Relaxed structures: Cmcm NiB(110) on Pnma LaRhO3(001)

4 cells of NiB(110) on 1 of LaRhO3(001), with [001] along [100]; the film is strained by +0.2% and −3.3% in the plane and +1.8% along its normal. The learned potential PET-MAD placed the film on the substrate, for up to three pairs of terminations. DFT then relaxed up to 6 Å on each side of the interface, with the rest of the substrate held and the rest of the film rigid, and the same atoms of each slab alone.

The interface (32 B, 16 La, 32 Ni, 48 O and 16 Rh atoms), relaxed in r2SCAN+rVV10:
144
Lattice="5.7208 0 0 0 7.8813 0 0 0 46.08" pbc="T T F"
O 0.982 4.111 6.928
O 0.984 7.739 6.926
O 2.727 1.978 7.443
La 0.284 1.984 7.744
La 5.539 5.925 7.728
Rh 2.677 0.033 7.943
Rh 2.677 3.927 7.946
O 3.069 5.92 8.144
O 4.553 0.377 8.896
O 4.543 3.576 8.9
O 1.717 3.548 9.634
O 1.75 0.349 9.659
O 0.168 5.913 10.022
La 3.262 1.971 10.496
Rh 5.713 0.002 10.573
Rh 5.709 3.942 10.574
La 2.562 5.909 10.62
O 5.594 1.973 11.138
O 3.999 4.339 11.667
O 4.007 7.477 11.671
O 1.146 4.331 12.266
O 1.146 7.491 12.266
O 2.73 1.97 12.807
Rh 2.86 0 13.344
Rh 2.86 3.941 13.344
La 5.374 5.911 13.261
La 0.347 1.97 13.427
O 2.991 5.911 13.881
O 4.575 0.39 14.421
O 4.575 3.55 14.421
O 1.715 0.39 15.023
O 1.715 3.55 15.023
O 0.131 5.911 15.564
La 3.208 1.97 16.018
Rh 0 0 16.101
Rh 0 3.941 16.101
La 2.513 5.911 16.183
O 5.59 1.97 16.637
O 4.006 4.331 17.178
O 4.006 7.491 17.178
O 1.146 4.331 17.78
O 1.146 7.491 17.78
O 2.73 1.97 18.321
La 5.374 5.911 18.775
Rh 2.86 0 18.858
La 0.347 1.97 18.94
Rh 2.86 3.941 18.858
O 2.991 5.911 19.394
O 4.575 0.39 19.935
O 4.575 3.55 19.935
O 1.715 0.39 20.537
O 1.715 3.55 20.537
O 0.131 5.911 21.077
La 3.208 1.97 21.531
Rh 0 0 21.614
Rh 0 3.941 21.614
La 2.513 5.911 21.697
O 5.59 1.97 22.151
O 4.006 4.331 22.692
O 4.006 7.491 22.692
O 1.13 4.328 23.293
O 1.139 7.504 23.298
O 2.714 1.976 23.861
Rh 2.896 0.01 24.347
Rh 2.887 3.944 24.34
La 5.429 5.908 24.361
La 0.357 1.978 24.471
O 3.035 5.917 24.823
O 4.587 0.358 25.438
O 4.571 3.59 25.41
O 1.807 0.315 26.142
O 1.812 3.703 26.146
O 0.147 5.956 26.732
La 3.309 2.02 26.858
La 2.605 5.965 27.072
Rh 0.17 4.043 27.372
Rh 0.147 7.88 27.375
O 0.107 1.996 27.671
O 4.026 4.046 28.342
O 4.013 7.825 28.285
Ni 0.846 1.495 29.314
B 3.871 3.327 29.562
Ni 0.924 5.251 29.594
B 3.877 7.244 29.582
B 0.756 7.321 29.556
Ni 3.617 1.377 29.682
Ni 3.583 5.311 29.787
B 0.813 3.363 30.095
B 2.245 6.592 30.164
B 2.29 2.497 30.355
B 5.178 6.305 30.393
B 5.114 2.334 30.483
Ni 5.161 0.322 31.21
Ni 2.13 0.375 31.25
Ni 5.104 4.255 31.302
Ni 2.231 4.225 31.394
Ni 0.779 2.319 32.111
Ni 3.67 2.27 32.111
Ni 0.794 6.247 32.065
Ni 3.661 6.255 32.08
B 0.794 0.36 32.825
B 3.653 0.362 32.775
B 3.666 4.311 32.848
B 0.798 4.313 32.866
B 5.084 3.355 33.246
B 2.231 7.279 33.185
B 5.083 7.289 33.193
B 2.238 3.335 33.257
Ni 2.225 1.412 33.997
Ni 5.088 1.417 34.007
Ni 2.23 5.369 33.994
Ni 5.09 5.376 34.002
Ni 0.801 3.378 34.817
Ni 3.662 3.378 34.817
Ni 0.801 7.319 34.817
Ni 3.662 7.319 34.817
B 0.798 1.453 35.585
B 3.658 1.453 35.585
B 0.798 5.394 35.585
B 3.658 5.394 35.585
B 2.228 0.49 35.967
B 5.089 0.49 35.967
B 2.228 4.431 35.967
B 5.089 4.431 35.967
Ni 2.23 2.493 36.716
Ni 5.09 2.493 36.716
Ni 2.23 6.433 36.716
Ni 5.09 6.433 36.716
Ni 0.8 0.551 37.52
Ni 3.66 0.551 37.52
Ni 0.8 4.492 37.52
Ni 3.66 4.492 37.52
B 0.797 2.463 38.422
B 3.658 2.463 38.422
B 0.797 6.404 38.422
B 3.658 6.404 38.422
B 2.226 1.486 38.745
B 5.087 1.486 38.745
B 2.226 5.427 38.745
B 5.087 5.427 38.745
Ni 2.227 3.491 39.211
Ni 5.088 3.491 39.211
Ni 2.227 7.432 39.211
Ni 5.088 7.432 39.211

The strained slab of Cmcm NiB(110) alone (32 B and 32 Ni atoms), relaxed in r2SCAN+rVV10:
64
Lattice="5.7208 0 0 0 7.8813 0 0 0 23.04" pbc="T T F"
Ni 0.802 1.325 6.68
Ni 3.662 1.325 6.68
Ni 0.802 5.266 6.68
Ni 3.662 5.266 6.68
B 0.802 3.326 7.153
B 3.662 3.326 7.153
B 0.802 7.267 7.153
B 3.662 7.267 7.153
B 2.232 2.379 7.408
B 5.092 2.38 7.407
B 2.232 6.319 7.409
B 5.092 6.321 7.406
Ni 2.232 0.32 8.348
Ni 5.093 0.32 8.348
Ni 2.232 4.261 8.348
Ni 5.093 4.26 8.348
Ni 0.802 2.316 9.194
Ni 3.663 2.316 9.194
Ni 0.802 6.256 9.194
Ni 3.663 6.256 9.194
B 0.802 0.387 9.943
B 3.663 0.387 9.943
B 0.802 4.328 9.943
B 3.663 4.328 9.943
B 2.232 3.374 10.315
B 5.093 3.374 10.315
B 2.232 7.314 10.315
B 5.093 7.314 10.315
Ni 2.232 1.451 11.114
Ni 5.093 1.451 11.114
Ni 2.232 5.391 11.114
Ni 5.093 5.391 11.114
Ni 0.804 3.411 11.925
Ni 3.664 3.411 11.925
Ni 0.804 7.351 11.925
Ni 3.664 7.351 11.925
B 0.8 1.486 12.694
B 3.661 1.486 12.694
B 0.8 5.426 12.694
B 3.661 5.426 12.694
B 2.231 0.522 13.075
B 5.091 0.522 13.075
B 2.231 4.463 13.075
B 5.091 4.463 13.075
Ni 2.232 2.525 13.824
Ni 5.093 2.525 13.824
Ni 2.232 6.466 13.824
Ni 5.093 6.466 13.824
Ni 0.802 0.584 14.629
Ni 3.663 0.584 14.629
Ni 0.802 4.524 14.629
Ni 3.663 4.524 14.629
B 0.8 2.495 15.53
B 3.66 2.495 15.53
B 0.8 6.436 15.53
B 3.66 6.436 15.53
B 2.229 1.518 15.854
B 5.089 1.518 15.854
B 2.229 5.459 15.854
B 5.089 5.459 15.854
Ni 2.23 3.523 16.32
Ni 5.09 3.523 16.32
Ni 2.23 7.464 16.32
Ni 5.09 7.464 16.32
